Relaxed surfaces of Sr4Bi2Te (I-42d)

Miller indices refer to the conventional cell with roughly a = 10.0 Å, c = 10.0 Å. A slab's termination, or an adsorbate's site, needn't be the most stable one. Unless it was free, the lattice is the bulk crystal's, which may come from another functional.

A (100) slab (12 Bi, 24 Sr and 6 Te atoms), relaxed in r2SCAN+rVV10 with the first 19 atoms held:
42
Lattice="10.057 0 0 0 10.0457 0 0 0 30.4854" pbc="T T F"
Te 5.028 5.023 11.993
Te 0 7.534 11.993
Sr 8.272 4.451 12.728
Sr 6.813 8.106 12.728
Bi 7.543 1.256 13.308
Sr 0.736 0.572 13.777
Sr 4.293 1.94 13.777
Bi 1.315 3.767 14.507
Bi 3.713 8.79 14.507
Sr 4.293 5.595 15.236
Sr 0.736 6.962 15.236
Bi 7.543 6.279 15.706
Sr 8.272 3.083 16.285
Sr 6.813 9.474 16.285
Te 0 0 17.021
Te 5.028 2.511 17.021
Sr 1.785 3.083 17.757
Sr 3.244 9.474 17.757
Bi 2.514 6.279 18.336
Sr 1.26 3.122 7.896
Bi 2.416 6.088 8.293
Sr 5.579 5.721 8.819
Sr 9.355 6.822 8.884
Bi 8.341 3.689 9.232
Bi 6.551 8.765 9.376
Sr 5.65 1.823 10.19
Sr 9.16 0.595 10.378
Bi 2.346 1.387 10.596
Sr 3.236 8.279 10.862
Sr 1.876 4.59 11.345
Sr 5.692 5.594 18.749
Sr 9.392 6.96 18.747
Bi 8.581 3.774 19.759
Bi 6.504 8.781 19.758
Sr 9.476 0.456 20.37
Sr 5.61 2.054 20.371
Bi 2.514 1.256 20.579
Sr 1.584 4.45 21.288
Sr 3.445 8.106 21.287
Te 4.685 5.017 22.021
Sr 7.543 6.279 22.013
Te 0.345 7.539 22.016

A (100) slab (12 Bi, 24 Sr and 6 Te atoms), relaxed in r2SCAN+rVV10:
42
Lattice="10.057 0 0 0 10.0457 0 0 0 30.4854" pbc="T T F"
Te 0.329 9.911 7.768
Sr 1.178 2.929 8.452
Sr 3.337 9.109 8.487
Bi 2.583 5.934 9.049
Sr 9.537 7.045 9.347
Sr 5.736 5.657 9.702
Bi 8.52 3.832 10.101
Bi 6.395 8.79 10.09
Sr 9.312 0.548 10.825
Sr 5.819 1.87 11.071
Bi 2.563 1.217 11.32
Sr 1.818 4.382 11.968
Sr 3.222 8.035 12.045
Te 0.004 7.521 12.714
Te 5.026 5.007 12.831
Sr 8.29 4.462 13.45
Sr 6.831 8.113 13.427
Bi 7.55 1.253 14.038
Sr 0.725 0.562 14.49
Sr 4.277 1.938 14.506
Bi 1.301 3.767 15.243
Bi 3.712 8.79 15.243
Sr 4.277 5.596 15.98
Sr 0.725 6.972 15.995
Bi 7.55 6.282 16.447
Sr 8.29 3.072 17.036
Sr 6.831 9.467 17.058
Te 5.026 2.527 17.655
Te 0.004 0.014 17.772
Sr 3.222 9.545 18.441
Sr 1.818 3.152 18.517
Bi 2.563 6.317 19.166
Sr 5.819 5.664 19.414
Sr 9.312 6.986 19.66
Bi 8.52 3.702 20.384
Bi 6.395 8.79 20.395
Sr 5.736 1.877 20.783
Sr 9.537 0.489 21.138
Bi 2.583 1.6 21.436
Sr 1.178 4.605 22.034
Sr 3.337 8.471 21.998
Te 0.329 7.669 22.717

A (100) slab (12 Bi, 24 Sr and 6 Te atoms), relaxed in r2SCAN+rVV10 with the first 17 atoms held:
42
Lattice="10.057 0 0 0 10.0457 0 0 0 30.0157" pbc="T T F"
Bi 2.514 6.279 12.259
Sr 5.764 5.595 12.728
Sr 9.321 6.962 12.728
Bi 8.742 3.767 13.458
Bi 6.344 8.79 13.458
Sr 9.321 0.572 14.187
Sr 5.764 1.94 14.187
Bi 2.514 1.256 14.657
Sr 1.785 4.451 15.236
Sr 3.244 8.106 15.236
Te 5.028 5.023 15.972
Te 0 7.534 15.972
Sr 8.272 4.451 16.708
Sr 6.813 8.106 16.708
Bi 7.543 1.256 17.287
Sr 0.736 0.572 17.757
Sr 4.293 1.94 17.757
Sr 0.695 0.646 7.882
Sr 4.333 1.865 7.882
Bi 1.601 3.701 8.292
Bi 3.428 8.857 8.292
Sr 4.311 5.766 9.197
Sr 0.718 6.792 9.197
Bi 7.543 6.279 9.635
Sr 8.344 3.224 10.219
Sr 6.742 9.333 10.219
Te 9.922 0.069 10.907
Te 5.164 2.443 10.907
Sr 1.845 3.073 11.684
Sr 3.183 9.485 11.684
Bi 1.342 3.784 18.426
Bi 3.686 8.773 18.426
Sr 4.355 5.651 19.409
Sr 0.673 6.906 19.409
Bi 7.543 6.279 19.528
Sr 8.172 3.126 20.235
Sr 6.914 9.431 20.235
Te 10.01 0.47 21.116
Te 5.075 2.042 21.116
Sr 2.057 3.184 21.574
Sr 2.971 9.373 21.574
Bi 2.514 6.279 22.208

A (112) slab (12 Bi, 24 Sr and 6 Te atoms), relaxed in r2SCAN+rVV10 with the first 18 atoms held:
42
Lattice="8.7063 0 0 0 14.2227 0 0 0 27.3743" pbc="T T F"
Sr 5.539 1.773 11.469
Sr 1.186 8.894 11.469
Sr 4.029 11.409 11.803
Sr 8.382 13.481 11.803
Sr 2.398 5.329 12.325
Sr 6.751 5.338 12.325
Bi 0.045 2.708 12.9
Bi 4.398 7.959 12.9
Sr 2.588 0.742 13.859
Sr 6.941 9.925 13.859
Bi 1.43 11.515 13.879
Bi 5.783 13.375 13.879
Te 4.366 3.556 14.415
Te 0.013 7.111 14.415
Sr 6.995 1.782 15.572
Sr 2.641 8.885 15.572
Sr 1.131 4.297 15.905
Sr 5.485 6.37 15.905
Sr 6.73 3.881 7.95
Sr 2.376 6.786 7.95
Sr 0.927 12.303 8.443
Sr 5.28 12.587 8.443
Bi 7.529 0.744 8.547
Bi 3.176 9.923 8.547
Bi 4.178 4.576 9.635
Bi 8.532 6.091 9.635
Sr 1.273 2.682 9.798
Sr 5.626 7.985 9.798
Te 7.326 10.753 10.26
Te 2.973 14.136 10.26
Sr 8.236 12.387 16.777
Sr 3.883 12.503 16.777
Bi 1.628 0.968 16.981
Bi 5.981 9.699 16.981
Sr 4.206 2.986 18.024
Bi 7.19 4.537 17.966
Bi 2.837 6.13 17.966
Sr 8.559 7.681 18.024
Te 5.987 0.159 18.427
Te 1.633 10.508 18.427
Sr 8.414 1.949 19.317
Sr 4.061 8.718 19.317

A (211) slab (12 Bi, 24 Sr and 6 Te atoms), relaxed in r2SCAN+rVV10 with the first 16 atoms held:
42
Lattice="8.7063 0 0 -0.013 14.2147 0 0 0 27.6703" pbc="T T F"
Sr 1.778 5.226 11.76
Sr 6.078 7.229 11.805
Sr 3.411 13.302 12.403
Sr 7.764 13.297 12.395
Te 1.455 1.784 12.893
Bi 5.834 10.627 12.869
Sr 7.533 3.672 13.849
Sr 3.235 8.777 13.816
Bi 4.321 5.379 13.942
Te 0 7.115 13.919
Bi 5.777 0.897 14.385
Bi 1.481 11.558 14.479
Sr 3.234 2.711 15.607
Sr 7.588 9.813 15.61
Sr 0.282 0.125 15.91
Sr 4.676 12.336 15.865
Sr 3.453 0.465 8.012
Sr 4.892 5.967 8.536
Sr 0.559 6.286 8.473
Bi 2.656 3.569 8.613
Te 6.974 8.575 8.706
Sr 0.127 1.669 9.743
Sr 4.626 10.715 9.725
Bi 1.519 12.698 9.68
Te 5.857 14.12 9.903
Bi 2.872 7.944 10.298
Bi 7.276 4.473 10.445
Sr 0.306 9.911 11.056
Sr 4.658 2.676 11.392
Sr 6.227 6.313 16.426
Sr 2.031 6.284 16.795
Te 4.203 9.041 17.015
Bi 0.001 3.473 17.142
Sr 6.012 1.432 17.882
Sr 1.53 10.99 17.937
Te 2.966 14.106 17.987
Bi 7.275 12.549 18.137
Bi 8.541 8.035 18.58
Bi 4.443 4.429 18.69
Sr 2.064 2.468 19.425
Sr 6.117 9.907 19.401
Sr 7.443 5.211 19.684

A (001) slab (24 Bi, 48 Sr and 12 Te atoms), relaxed in r2SCAN+rVV10 with the first 38 atoms held:
84
Lattice="10.057 0 0 0 20.1139 0 0 0 30.4686" pbc="T T F"
Sr 8.272 4.293 12.151
Sr 1.785 5.764 12.151
Sr 8.272 14.349 12.151
Sr 1.785 15.821 12.151
Te 5.028 5.028 12.723
Te 5.028 15.085 12.723
Sr 4.293 1.785 13.295
Sr 5.764 8.272 13.295
Sr 4.293 11.842 13.295
Sr 5.764 18.329 13.295
Bi 7.543 1.315 13.979
Bi 2.514 8.742 13.979
Bi 7.543 11.372 13.979
Bi 2.514 18.799 13.979
Sr 0.736 1.785 14.662
Sr 9.321 8.272 14.662
Sr 0.736 11.842 14.662
Sr 9.321 18.329 14.662
Te 0 5.028 15.234
Te 0 15.085 15.234
Sr 6.813 4.293 15.806
Sr 3.244 5.764 15.806
Sr 6.813 14.349 15.806
Sr 3.244 15.821 15.806
Bi 3.713 2.514 16.49
Bi 6.344 7.543 16.49
Bi 3.713 12.571 16.49
Bi 6.344 17.6 16.49
Sr 6.813 0.736 17.174
Sr 3.244 9.321 17.174
Sr 6.813 10.793 17.174
Sr 3.244 19.378 17.174
Te 0 0 17.746
Te 0 10.057 17.746
Sr 0.736 3.244 18.318
Sr 9.321 6.813 18.318
Sr 0.736 13.301 18.318
Sr 9.321 16.87 18.318
Te 0.011 0.007 7.923
Sr 0.489 3.069 8.391
Sr 9.567 17.053 8.386
Sr 9.435 6.637 8.47
Sr 0.621 13.479 8.463
Bi 7.433 4.049 8.838
Bi 2.521 6.075 8.809
Bi 7.534 14.037 8.807
Bi 2.621 16.068 8.836
Sr 4.342 3.202 9.697
Sr 5.627 6.813 9.737
Sr 4.428 13.303 9.746
Sr 5.712 16.904 9.712
Te 5.027 0.008 10.387
Te 5.033 10.048 10.36
Sr 8.2 0.698 10.593
Sr 1.854 19.414 10.607
Sr 1.929 9.217 10.763
Sr 8.137 10.892 10.772
Bi 8.777 7.679 11.42
Bi 1.283 12.417 11.404
Bi 1.314 2.525 11.514
Bi 8.739 17.602 11.502
Bi 7.512 13.752 18.946
Bi 2.542 16.403 18.95
Bi 7.431 3.757 19.059
Bi 2.626 6.312 19.055
Sr 4.22 3.085 19.682
Sr 5.84 6.969 19.688
Sr 4.306 13.254 19.885
Sr 5.745 16.92 19.875
Te 5.067 0.015 20.108
Te 4.989 10.042 20.095
Sr 8.303 0.542 20.725
Sr 1.755 9.512 20.733
Sr 8.197 10.78 20.772
Sr 1.855 19.392 20.758
Bi 1.1 2.514 21.652
Bi 8.956 7.546 21.652
Bi 0.893 12.494 21.66
Bi 9.165 17.675 21.662
Sr 8.377 4.37 22.02
Sr 1.68 5.685 22.015
Sr 8.149 14.61 22.076
Sr 1.908 15.563 22.082
Te 5.03 15.083 22.536
